Relaxed structures from a DFT study of the reaction O-H* + HfCp(NMe2)3 → O-Hf(NMe2)3* + CpH (first ligand exchange) on hydroxylated monoclinic HfO2(-111), with 2.3 terminal OH and 2.3 bridging OH per nm²

They can include metastable forms and reference structures, such as a clean host or a free molecule. Learned potentials proposed many of the starting structures, and made any amorphous part.

A molecule (C11H23HfN3), relaxed in r2SCAN+rVV10:
38
C11H23HfN3
Hf 0.139 0.223 -0.162
C 1.29 2.502 -0.194
C 2.289 1.557 -0.538
C 1.939 0.983 -1.777
C 0.72 1.571 -2.201
C 0.328 2.518 -1.228
H 1.263 3.106 0.7
H 3.157 1.307 0.054
H 2.488 0.219 -2.306
H 0.193 1.337 -3.114
H -0.565 3.125 -1.255
C 0.175 -1.205 2.415
N 0.728 -0.017 1.777
C 1.613 0.664 2.692
H 0.966 -1.908 2.715
H -0.392 -0.943 3.321
H -0.502 -1.736 1.74
H 2.052 1.549 2.235
H 1.08 0.984 3.6
H 2.434 0.009 3.021
C -0.835 -2.496 -1.441
N 0.235 -1.676 -0.921
C 1.51 -2.351 -1.028
H -1.796 -1.992 -1.327
H -0.695 -2.731 -2.509
H -0.896 -3.46 -0.911
H 1.79 -2.557 -2.074
H 2.31 -1.752 -0.581
H 1.498 -3.317 -0.5
C -2.661 0.733 -1.214
N -1.872 0.508 -0.022
C -2.668 0.681 1.173
H -3.083 1.75 -1.245
H -2.06 0.593 -2.117
H -3.504 0.03 -1.276
H -2.059 0.533 2.065
H -3.504 -0.034 1.206
H -3.106 1.69 1.226

A slab (C11H35Hf37N3O78), relaxed in r2SCAN+rVV10 with the first 45 atoms held:
164
Lattice="11.8704 0 0 -4.9449 11.0328 0 0 0 30" pbc="T T F"
H 5.751 0.775 6.004
H 0.148 4.439 6
H 6.411 8.122 6.001
O 6.536 0.742 6.556
O 0.933 4.409 6.553
O 7.196 8.091 6.554
H 7.313 2.317 6.789
H 1.708 5.995 6.787
H -3.897 9.674 6.787
O 7.827 3.063 7.194
O 2.221 6.74 7.193
O -3.384 10.418 7.194
O 10.59 0.437 7.717
O 4.985 4.115 7.717
O -0.62 7.793 7.717
O 4.18 0.523 7.891
O -1.425 4.201 7.891
O 4.84 7.878 7.891
O 1.743 1.992 8.309
Hf 9.5 2.307 8.263
O 8.008 5.67 8.308
Hf 3.895 5.984 8.263
O 2.403 9.348 8.307
Hf -1.71 9.662 8.263
Hf 6.26 0.164 8.485
O 8.253 0.694 8.528
Hf 3.756 2.563 8.468
Hf 0.655 3.841 8.484
O 2.648 4.372 8.528
Hf -1.849 6.241 8.467
Hf 6.92 7.519 8.484
O -2.957 8.05 8.527
Hf 4.416 9.918 8.467
Hf 0.508 0.409 8.787
Hf 6.774 4.087 8.787
Hf 1.168 7.764 8.787
O 5.817 2.115 9.188
O 0.213 5.793 9.187
O 6.478 9.47 9.187
O -0.555 2.245 9.378
O 5.71 5.923 9.378
O 0.105 9.6 9.378
O 8.502 3.201 9.729
O 2.897 6.879 9.728
O -2.708 10.556 9.728
O 3.699 2.755 10.435
O -1.91 6.448 10.435
O 4.363 10.116 10.432
O 6.609 0.159 10.798
O 1.005 3.821 10.783
O 7.276 7.501 10.789
O 0.203 0.295 10.937
O 6.476 3.975 10.941
O 0.859 7.659 10.943
Hf 5.488 1.977 11.297
Hf -0.116 5.661 11.293
Hf 6.158 9.33 11.296
Hf -0.273 2.275 11.534
O 4.222 0.415 11.629
O -1.384 4.093 11.612
Hf 5.999 5.954 11.552
O 4.891 7.765 11.628
Hf 0.383 9.644 11.6
O 9.615 1.686 11.66
O 4.022 5.352 11.658
Hf 2.907 7.16 11.734
O -1.582 9.034 11.691
Hf 8.512 3.503 11.75
Hf -2.693 10.84 11.763
Hf 8.367 0.12 11.967
Hf 2.754 3.799 11.975
Hf -2.85 7.471 11.992
O 1.76 1.784 12.349
O 2.447 9.144 12.314
O 8.036 5.474 12.363
O 7.231 1.954 12.533
O 1.626 5.631 12.484
O -3.97 9.303 12.51
O 4.568 3.015 12.849
O 5.224 10.375 12.837
O -1.054 6.684 12.85
O -0.315 2.522 13.566
O 5.976 6.182 13.587
O 0.409 9.914 13.633
O 8.795 3.516 13.916
O 3.188 7.171 13.898
O 2.405 3.684 14.04
O -2.399 10.858 13.966
O -3.174 7.331 14.093
O 3.085 11.007 14.057
Hf 2.157 9.005 14.417
Hf 1.434 1.672 14.475
Hf 7.727 5.35 14.522
O -0.018 5.059 14.738
O 6.274 8.734 14.733
O 5.611 1.369 14.824
Hf 7.585 1.897 14.762
Hf 4.49 3.24 14.805
Hf 1.98 5.587 14.797
Hf -1.117 6.881 14.815
Hf -3.605 9.268 14.83
Hf 5.165 10.56 14.8
O 0.241 0.08 15.024
Hf -1.271 3.468 15.039
Hf 5.004 7.152 15.048
O 0.909 7.426 15.021
O 6.529 3.74 15.053
Hf -0.64 10.9 15.213
O 9.632 1.574 15.426
O 3.22 1.735 15.428
O 4.054 5.236 15.4
O 3.942 9.016 15.444
O -1.529 8.899 15.453
O -2.348 5.329 15.577
O 0.405 2.7 16.084
O 6.68 6.378 16.096
O 1.142 9.801 16.158
H 0.93 3.445 16.485
H 7.19 7.134 16.504
H 0.72 8.979 16.479
O 1.71 4.954 16.717
O 7.941 8.637 16.741
O 7.412 1.119 16.755
H 8.29 1.277 17.13
H 5.441 2.35 17.246
H 2.493 4.936 17.274
H -3.175 8.556 17.329
N 4.455 0.473 17.477
H 2.328 0.624 17.531
H 3.675 2.464 17.54
H 4.46 7.843 17.521
H 2.682 7.59 17.61
H 5.353 9.94 17.739
C 4.593 1.911 17.781
H -0.714 8.685 17.814
H -1.976 10.072 18.01
C 3.15 0.109 18.052
C 3.535 8.058 18.105
Hf 1.653 10.664 18.189
H 0.569 6.415 18.308
N 3.354 9.476 18.272
H 7.137 2.874 18.457
C -0.034 8.519 18.64
C 4.641 10.076 18.579
H 9.497 0.11 18.787
H 4.782 2.068 18.85
C 0.555 7.289 18.949
H 3.071 0.406 19.106
H 3.675 7.545 19.066
C 7.438 2.485 19.428
H 5.123 9.603 19.448
N 7.238 1.054 19.522
H 8.496 2.75 19.589
C 0.234 9.428 19.73
H -0.363 10.298 19.983
H 6.864 3.023 20.197
C 1.168 7.393 20.214
H 1.726 6.611 20.711
C 0.973 8.683 20.693
C 7.69 0.597 20.831
H 2.758 10.542 20.883
H 8.709 0.955 21.037
H 7.043 0.972 21.637
H 1.308 9.061 21.648

A slab (C11H35Hf37N3O78), relaxed in r2SCAN+rVV10 with the first 45 atoms held:
164
Lattice="11.8704 0 0 -4.9449 11.0328 0 0 0 30" pbc="T T F"
H 5.751 0.775 6.004
H 0.148 4.439 6
H 6.411 8.122 6.001
O 6.536 0.742 6.556
O 0.933 4.409 6.553
O 7.196 8.091 6.554
H 7.313 2.317 6.789
H 1.708 5.995 6.787
H -3.897 9.674 6.787
O 7.827 3.063 7.194
O 2.221 6.74 7.193
O -3.384 10.418 7.194
O 10.59 0.437 7.717
O 4.985 4.115 7.717
O -0.62 7.793 7.717
O 4.18 0.523 7.891
O -1.425 4.201 7.891
O 4.84 7.878 7.891
O 1.743 1.992 8.309
Hf 9.5 2.307 8.263
O 8.008 5.67 8.308
Hf 3.895 5.984 8.263
O 2.403 9.348 8.307
Hf -1.71 9.662 8.263
Hf 6.26 0.164 8.485
O 8.253 0.694 8.528
Hf 3.756 2.563 8.468
Hf 0.655 3.841 8.484
O 2.648 4.372 8.528
Hf -1.849 6.241 8.467
Hf 6.92 7.519 8.484
O -2.957 8.05 8.527
Hf 4.416 9.918 8.467
Hf 0.508 0.409 8.787
Hf 6.774 4.087 8.787
Hf 1.168 7.764 8.787
O 5.817 2.115 9.188
O 0.213 5.793 9.187
O 6.478 9.47 9.187
O -0.555 2.245 9.378
O 5.71 5.923 9.378
O 0.105 9.6 9.378
O 8.502 3.201 9.729
O 2.897 6.879 9.728
O -2.708 10.556 9.728
O 3.702 2.754 10.433
O -1.907 6.458 10.436
O 4.364 10.124 10.436
O 6.615 0.16 10.801
O 1.003 3.825 10.781
O 7.279 7.504 10.79
O 0.199 0.293 10.939
O 6.477 3.972 10.941
O 0.86 7.663 10.946
Hf 5.491 1.975 11.296
Hf -0.122 5.668 11.302
Hf 6.158 9.331 11.299
Hf -0.272 2.277 11.53
Hf 6.002 5.957 11.544
O 4.22 0.417 11.619
O -1.387 4.093 11.599
O 4.89 7.766 11.614
Hf 0.385 9.648 11.601
O 9.616 1.682 11.669
Hf 8.515 3.503 11.747
O 4.023 5.354 11.655
Hf 2.907 7.163 11.734
O -1.578 9.037 11.705
Hf -2.694 10.842 11.763
Hf 8.372 0.113 11.982
Hf 2.755 3.8 11.964
Hf -2.844 7.469 12.003
O 1.757 1.788 12.339
O 2.446 9.147 12.323
O 8.038 5.476 12.355
O 7.235 1.948 12.544
O 1.627 5.631 12.482
O -3.971 9.302 12.513
O 4.57 3.014 12.844
O -1.068 6.666 12.872
O 5.211 10.356 12.856
O -0.312 2.54 13.559
O 5.984 6.194 13.575
O 0.426 9.955 13.633
O 8.795 3.525 13.904
O 3.21 7.175 13.881
O 2.41 3.686 14.027
O -2.406 10.877 13.955
O -3.186 7.329 14.104
O 3.09 11 14.094
Hf 2.153 9 14.425
Hf 1.431 1.678 14.466
Hf 7.735 5.358 14.514
Hf 7.583 1.921 14.748
O 6.262 8.742 14.748
O 5.622 1.382 14.82
Hf 4.492 3.244 14.8
O -0.017 5.064 14.766
Hf 1.98 5.586 14.769
Hf -3.607 9.281 14.818
Hf 5.153 10.545 14.83
Hf -1.121 6.897 14.859
O 0.915 7.426 14.922
O 0.227 0.091 15.005
Hf -1.271 3.476 15.033
O 6.529 3.755 15.037
Hf 5.009 7.142 15.034
Hf -0.632 10.906 15.201
O 9.612 1.594 15.424
O 3.222 1.74 15.413
O 4.06 5.245 15.397
O -1.532 8.921 15.39
O 3.919 8.972 15.509
O -2.359 5.317 15.581
O 0.397 2.695 16.084
O 6.681 6.387 16.099
O 1.082 9.759 16.184
H 0.931 3.446 16.47
H 7.197 7.143 16.494
H 0.686 8.919 16.513
O 1.739 4.912 16.683
O 7.977 8.662 16.735
O 7.407 1.232 16.829
H 8.333 1.36 17.083
H 5.395 2.525 17.197
H 2.534 4.868 17.221
H -3.104 8.561 17.279
H 5.525 10.236 17.271
H 2.429 0.531 17.386
H -0.533 6.133 17.351
N 4.561 0.586 17.452
H 3.624 2.503 17.514
C 4.584 2.028 17.746
H 1.811 7.251 17.694
H 9.762 0.756 17.801
H -1.714 10.016 17.802
C 3.271 0.064 17.925
C -0.355 7.03 17.938
H 4.603 8.185 17.918
Hf 1.677 10.741 18.134
C 4.913 10.734 18.064
C 0.895 7.592 18.153
N 3.67 10.047 18.302
C 4.037 8.703 18.717
H 4.79 2.223 18.803
C -1.289 7.664 18.811
H -2.333 7.396 18.922
H 5.58 10.692 18.939
H 3.086 0.264 18.988
H 3.181 8.085 18.967
C 0.758 8.654 19.114
C -0.615 8.624 19.542
H 4.702 8.725 19.592
H 1.544 8.924 19.825
N 6.566 0.66 19.939
H 8.635 1.068 19.968
H 4.512 0.453 20.336
H -1.04 9.243 20.318
C 7.752 1.185 20.594
C 5.419 0.834 20.804
H 7.635 2.255 20.821
H 5.251 1.891 21.059
H 7.946 0.67 21.546
H 5.556 0.294 21.753

A slab (C11H35Hf37N3O78), relaxed in r2SCAN+rVV10 with the first 45 atoms held:
164
Lattice="11.8704 0 0 -4.9449 11.0328 0 0 0 30" pbc="T T F"
H 5.751 0.775 6.004
H 0.148 4.439 6
H 6.411 8.122 6.001
O 6.536 0.742 6.556
O 0.933 4.409 6.553
O 7.196 8.091 6.554
H 7.313 2.317 6.789
H 1.708 5.995 6.787
H -3.897 9.674 6.787
O 7.827 3.063 7.194
O 2.221 6.74 7.193
O -3.384 10.418 7.194
O 10.59 0.437 7.717
O 4.985 4.115 7.717
O -0.62 7.793 7.717
O 4.18 0.523 7.891
O -1.425 4.201 7.891
O 4.84 7.878 7.891
O 1.743 1.992 8.309
Hf 9.5 2.307 8.263
O 8.008 5.67 8.308
Hf 3.895 5.984 8.263
O 2.403 9.348 8.307
Hf -1.71 9.662 8.263
Hf 6.26 0.164 8.485
O 8.253 0.694 8.528
Hf 3.756 2.563 8.468
Hf 0.655 3.841 8.484
O 2.648 4.372 8.528
Hf -1.849 6.241 8.467
Hf 6.92 7.519 8.484
O -2.957 8.05 8.527
Hf 4.416 9.918 8.467
Hf 0.508 0.409 8.787
Hf 6.774 4.087 8.787
Hf 1.168 7.764 8.787
O 5.817 2.115 9.188
O 0.213 5.793 9.187
O 6.478 9.47 9.187
O -0.555 2.245 9.378
O 5.71 5.923 9.378
O 0.105 9.6 9.378
O 8.502 3.201 9.729
O 2.897 6.879 9.728
O -2.708 10.556 9.728
O 3.7 2.768 10.434
O -1.907 6.447 10.436
O 4.36 10.123 10.437
O 6.616 0.147 10.789
O 1.006 3.826 10.784
O 7.275 7.506 10.792
O 0.206 0.298 10.94
O 6.471 3.977 10.939
O 0.864 7.655 10.939
Hf 5.493 1.977 11.297
Hf -0.116 5.656 11.297
Hf 6.148 9.335 11.303
Hf -0.268 2.277 11.543
Hf 5.997 5.956 11.547
Hf 0.394 9.634 11.545
O 4.223 0.414 11.611
O -1.381 4.09 11.617
O 4.884 7.768 11.617
O 9.627 1.68 11.678
O 4.021 5.359 11.674
O -1.585 9.036 11.681
Hf -2.697 10.849 11.749
Hf 8.511 3.492 11.752
Hf 2.905 7.171 11.753
Hf 8.366 0.115 11.996
Hf 2.756 3.799 11.982
Hf -2.848 7.472 11.993
O 1.771 1.796 12.349
O 8.035 5.47 12.356
O 2.431 9.148 12.357
O 7.237 1.948 12.506
O 1.628 5.628 12.5
O -3.973 9.305 12.516
O 4.551 3.008 12.847
O -1.058 6.679 12.855
O 5.213 10.356 12.861
O -0.278 2.537 13.575
O 5.984 6.216 13.578
O 0.386 9.908 13.572
O 8.803 3.518 13.919
O 3.196 7.19 13.916
O -2.404 10.887 13.916
O 2.424 3.664 14.078
O -3.19 7.332 14.095
O 3.088 11.016 14.093
Hf 1.474 1.685 14.495
Hf 7.734 5.354 14.504
Hf 2.125 9.031 14.507
O 5.598 1.396 14.748
Hf 7.591 1.926 14.811
Hf 4.495 3.217 14.81
O -0.007 5.065 14.755
Hf 1.985 5.602 14.81
Hf -1.109 6.886 14.823
O 6.257 8.748 14.774
Hf -3.617 9.289 14.796
Hf 5.148 10.567 14.843
O 0.256 0.095 15.003
Hf -1.26 3.463 15.037
O 6.509 3.772 15.008
Hf 4.998 7.146 15.041
O 0.904 7.447 15.001
Hf -0.598 10.833 15.032
O 9.667 1.575 15.415
O 4.058 5.245 15.412
O -1.539 8.918 15.365
O 3.262 1.674 15.554
O -2.348 5.329 15.565
O 3.903 9.002 15.554
O 0.422 2.704 16.105
O 6.683 6.38 16.098
O 1.071 10.061 16.101
H 0.937 3.458 16.5
H 7.182 7.137 16.489
H 1.587 10.809 16.506
O 7.31 1.323 16.734
O 1.703 5.008 16.737
O -3.822 8.711 16.766
H -3.005 8.269 17.115
H 5.67 10.216 17.069
H 8.1 1.279 17.28
H 2.492 4.964 17.285
H 1.636 0.834 17.488
H -0.76 6.623 17.559
H -1.06 10.316 17.61
H 8.962 5.668 17.893
H 5.282 7.936 17.981
H 11.255 0.453 18.12
C 5.726 10.566 18.133
H -0.373 8.234 18.19
C 2.114 0.442 18.372
C -0.917 7.317 18.412
C -1.652 10.699 18.431
H 4.688 10.798 18.421
N -2.318 7.562 18.654
C 8.831 6.299 18.781
H 7.756 6.467 18.903
N 6.299 9.541 18.942
C 5.416 8.396 18.983
H -0.421 6.814 19.26
H 4.409 8.673 19.329
Hf -3.52 9.202 19.251
C 1.648 0.611 19.698
H 9.166 5.727 19.659
H 5.805 7.625 19.652
C -1.381 10.4 19.788
H 0.755 1.141 19.992
H -0.563 9.798 20.153
C -2.398 10.986 20.572
N 7.988 8.385 21.098
H -2.065 7.329 21.178
H 6.193 9.407 21.471
H -2.487 10.924 21.646
C -2.859 7.677 21.84
C 6.968 8.863 22.01
H 8.595 6.805 22.365
H 6.497 8.026 22.549
H -2.398 8.32 22.611
H 7.388 9.535 22.778

A slab (C11H35Hf37N3O78), relaxed in r2SCAN+rVV10 with the first 45 atoms held:
164
Lattice="11.8704 0 0 -4.9449 11.0328 0 0 0 30" pbc="T T F"
H 5.751 0.775 6.004
H 0.148 4.439 6
H 6.411 8.122 6.001
O 6.536 0.742 6.556
O 0.933 4.409 6.553
O 7.196 8.091 6.554
H 7.313 2.317 6.789
H 1.708 5.995 6.787
H -3.897 9.674 6.787
O 7.827 3.063 7.194
O 2.221 6.74 7.193
O -3.384 10.418 7.194
O 10.59 0.437 7.717
O 4.985 4.115 7.717
O -0.62 7.793 7.717
O 4.18 0.523 7.891
O -1.425 4.201 7.891
O 4.84 7.878 7.891
O 1.743 1.992 8.309
Hf 9.5 2.307 8.263
O 8.008 5.67 8.308
Hf 3.895 5.984 8.263
O 2.403 9.348 8.307
Hf -1.71 9.662 8.263
Hf 6.26 0.164 8.485
O 8.253 0.694 8.528
Hf 3.756 2.563 8.468
Hf 0.655 3.841 8.484
O 2.648 4.372 8.528
Hf -1.849 6.241 8.467
Hf 6.92 7.519 8.484
O -2.957 8.05 8.527
Hf 4.416 9.918 8.467
Hf 0.508 0.409 8.787
Hf 6.774 4.087 8.787
Hf 1.168 7.764 8.787
O 5.817 2.116 9.188
O 0.213 5.793 9.187
O 6.478 9.47 9.187
O -0.556 2.245 9.378
O 5.71 5.923 9.378
O 0.104 9.6 9.378
O 8.502 3.201 9.728
O 2.897 6.879 9.728
O -2.708 10.556 9.728
O 3.698 2.765 10.435
O -1.908 6.439 10.434
O 4.36 10.122 10.437
O 6.614 0.147 10.788
O 1.007 3.825 10.787
O 7.272 7.504 10.789
O 0.206 0.299 10.94
O 6.47 3.978 10.938
O 0.864 7.653 10.937
Hf 5.493 1.977 11.297
Hf -0.114 5.653 11.295
Hf 6.149 9.334 11.299
Hf 0.391 9.631 11.543
O 4.224 0.414 11.618
Hf -0.268 2.277 11.552
O -1.38 4.09 11.623
Hf 5.997 5.954 11.55
O 4.885 7.768 11.619
O 9.628 1.68 11.679
O 4.02 5.36 11.676
O -1.589 9.036 11.672
Hf 8.511 3.494 11.753
Hf 2.907 7.171 11.752
Hf -2.699 10.85 11.75
Hf 8.363 0.119 11.99
Hf 2.756 3.796 11.985
Hf -2.851 7.472 11.984
O 1.771 1.794 12.356
O 8.031 5.468 12.358
O 2.43 9.147 12.353
O 7.24 1.953 12.499
O 1.63 5.627 12.504
O -3.977 9.306 12.512
O 4.554 3.015 12.844
O -1.052 6.687 12.842
O 5.216 10.36 12.859
O -0.278 2.534 13.584
O 5.983 6.214 13.585
O 0.373 9.88 13.57
O 8.801 3.525 13.932
O 3.199 7.194 13.922
O -2.411 10.879 13.918
O 2.428 3.658 14.082
O -3.181 7.335 14.077
O 3.078 11.011 14.079
Hf 1.472 1.679 14.507
Hf 7.733 5.355 14.515
Hf 2.125 9.034 14.501
O 5.591 1.388 14.714
O -0.012 5.067 14.741
Hf 7.593 1.915 14.818
Hf 4.497 3.208 14.808
Hf 1.984 5.603 14.8
Hf -1.11 6.889 14.804
O 6.26 8.746 14.783
Hf -3.619 9.277 14.798
Hf 5.149 10.567 14.827
O 0.253 0.091 15.041
Hf -1.269 3.467 15.05
O 6.508 3.765 15.019
O 0.903 7.447 15.008
Hf -0.599 10.825 15.029
Hf 5.003 7.141 15.055
O 9.682 1.555 15.382
O 4.054 5.242 15.415
O -1.546 8.922 15.399
O 3.265 1.663 15.573
O -2.341 5.355 15.569
O 3.911 9.019 15.555
O 0.444 2.735 16.089
O 6.687 6.372 16.105
O 1.072 10.074 16.085
H 0.959 3.5 16.472
H 7.213 7.117 16.502
H 1.595 10.832 16.476
O 7.308 1.282 16.705
O 1.696 5.011 16.734
O -3.849 8.622 16.729
H -3.01 8.549 17.194
H 2.495 4.966 17.266
H 8.015 1.315 17.378
H 8.843 3.502 17.439
H 4.632 8 17.756
H 0.334 1.612 17.909
H 10.492 2.932 17.861
H 2.616 9.267 17.856
C 9.51 3.188 18.267
H -4.478 10.013 18.263
H 6.956 2.77 18.728
C 4.929 8.375 18.755
H 6.016 8.402 18.787
C 0.294 1.108 18.864
H 9.63 4.084 18.896
C 2.899 9.602 18.86
N 8.944 2.075 19
N 4.349 9.669 19.006
H 2.434 10.582 19.019
C -4.573 10.746 19.053
C 7.644 2.487 19.535
H 4.573 7.624 19.478
H 2.454 8.905 19.585
Hf 9.922 0.404 19.821
C 0.149 1.716 20.138
H 7.186 1.68 20.108
H 7.751 3.357 20.201
H 0.055 2.776 20.328
C -4.669 10.484 20.441
H 7.205 9.509 20.908
C 0.147 0.691 21.114
N 8.935 0.276 21.598
H 3.54 9.264 21.618
H 9.343 2.309 21.962
H 0.046 0.826 22.181
C 3.519 10.127 22.284
C 8.953 1.425 22.478
H 2.488 10.257 22.644
H 7.942 1.677 22.831
H 4.139 9.892 23.163
H 9.578 1.255 23.369

A slab (C6H29Hf37N3O78), relaxed in r2SCAN+rVV10 with the first 45 atoms held:
153
Lattice="11.8704 0 0 -4.9449 11.0328 0 0 0 30" pbc="T T F"
H 5.751 0.775 6.004
H 0.148 4.439 6
H 6.411 8.122 6.001
O 6.536 0.742 6.556
O 0.933 4.409 6.553
O 7.196 8.091 6.554
H 7.313 2.317 6.789
H 1.708 5.995 6.787
H -3.897 9.674 6.787
O 7.827 3.063 7.194
O 2.221 6.74 7.193
O -3.384 10.418 7.194
O 10.59 0.437 7.717
O 4.985 4.115 7.717
O -0.62 7.793 7.717
O 4.18 0.523 7.891
O -1.425 4.201 7.891
O 4.84 7.878 7.891
O 1.743 1.992 8.309
Hf 9.5 2.307 8.263
O 8.008 5.67 8.308
Hf 3.895 5.984 8.263
O 2.403 9.348 8.307
Hf -1.71 9.662 8.263
Hf 6.26 0.164 8.485
O 8.253 0.694 8.528
Hf 3.756 2.563 8.468
Hf 0.655 3.841 8.484
O 2.648 4.372 8.528
Hf -1.849 6.241 8.467
Hf 6.92 7.519 8.484
O -2.957 8.05 8.527
Hf 4.416 9.918 8.467
Hf 0.508 0.409 8.787
Hf 6.774 4.087 8.787
Hf 1.168 7.764 8.787
O 5.817 2.115 9.188
O 0.213 5.793 9.187
O 6.478 9.47 9.187
O -0.555 2.245 9.378
O 5.71 5.923 9.378
O 0.105 9.6 9.378
O 8.502 3.201 9.729
O 2.897 6.879 9.728
O -2.708 10.556 9.728
O 3.697 2.757 10.429
O -1.909 6.452 10.439
O 4.363 10.117 10.433
O 6.607 0.145 10.789
O 1.006 3.825 10.788
O 7.286 7.508 10.804
O 0.208 0.291 10.941
O 6.473 3.98 10.936
O 0.865 7.663 10.947
Hf 5.493 1.972 11.287
Hf -0.129 5.668 11.318
Hf 6.159 9.328 11.294
Hf -0.269 2.275 11.532
Hf 6.001 5.963 11.537
O 4.222 0.414 11.627
O -1.385 4.083 11.605
O 4.885 7.773 11.609
Hf 0.386 9.639 11.603
O 9.623 1.676 11.665
Hf 8.511 3.488 11.747
O 4.019 5.366 11.664
Hf 2.901 7.181 11.743
O -1.585 9.033 11.699
Hf -2.687 10.843 11.755
Hf 8.359 0.118 11.974
Hf 2.756 3.807 11.96
Hf -2.814 7.45 12.026
O 1.776 1.783 12.348
O 8.037 5.467 12.363
O 2.429 9.16 12.353
O 7.225 1.943 12.501
O 1.631 5.638 12.5
O -3.966 9.306 12.533
O 4.562 3.017 12.826
O 5.211 10.358 12.841
O -1.063 6.64 12.883
O -0.279 2.533 13.561
O 5.981 6.219 13.568
O 0.36 9.897 13.636
O 8.798 3.482 13.892
O 3.206 7.202 13.901
O 2.42 3.684 14.038
O -2.393 10.883 13.98
O -3.165 7.331 14.144
O 3.095 11.028 14.075
Hf 1.468 1.693 14.479
Hf 7.73 5.344 14.486
Hf 2.1 9.044 14.488
O 6.25 8.751 14.731
O 5.598 1.424 14.803
Hf 7.594 1.926 14.795
Hf 4.504 3.258 14.773
O 0.001 5.042 14.795
Hf 1.987 5.604 14.774
Hf -3.653 9.292 14.764
Hf 5.138 10.566 14.8
O 0.23 0.099 14.994
Hf -1.269 3.436 15.03
O 6.517 3.783 15.004
Hf -1.102 6.821 14.962
Hf 4.989 7.155 15.019
O 0.922 7.435 14.997
Hf -0.622 10.926 15.208
O 9.67 1.561 15.419
O 4.063 5.265 15.401
O 3.258 1.774 15.507
O 9.488 5.237 15.533
O -1.52 8.922 15.466
O 3.923 9.017 15.563
O 0.423 2.689 16.092
O 6.675 6.392 16.102
O 1.177 10.091 16.083
H 0.951 3.445 16.468
H 7.187 7.132 16.489
H 1.702 10.833 16.483
O 7.362 1.359 16.747
O 1.772 4.942 16.712
O -3.796 8.776 16.752
H 1.63 0.385 17.247
H 8.192 1.32 17.23
H 2.616 4.857 17.166
N -0.983 6.931 17.311
H 0.501 8.465 17.365
N -1.268 10.819 17.509
Hf -2.072 8.788 17.585
H 1.106 6.858 17.706
H 2.696 1.656 17.829
C 2.487 0.585 17.895
H -0.651 4.932 17.933
H -2.359 5.434 17.884
C 0.251 7.52 17.866
C -1.348 5.761 18.12
H 5.14 1.178 18.196
C 4.756 0.179 18.435
H 0.649 10.519 18.382
H 2.19 0.349 18.925
H 0.155 7.685 18.95
H -1.301 6.003 19.189
H 7.366 8.065 19.156
H 4.382 0.199 19.465
N -2.512 8.598 19.589
C 8.031 8.182 20.014
H -0.656 9.102 20.452
H 8.063 7.224 20.554
C -1.657 8.777 20.743
H 7.578 8.921 20.692
H -1.551 7.846 21.322
H -2.062 9.536 21.43
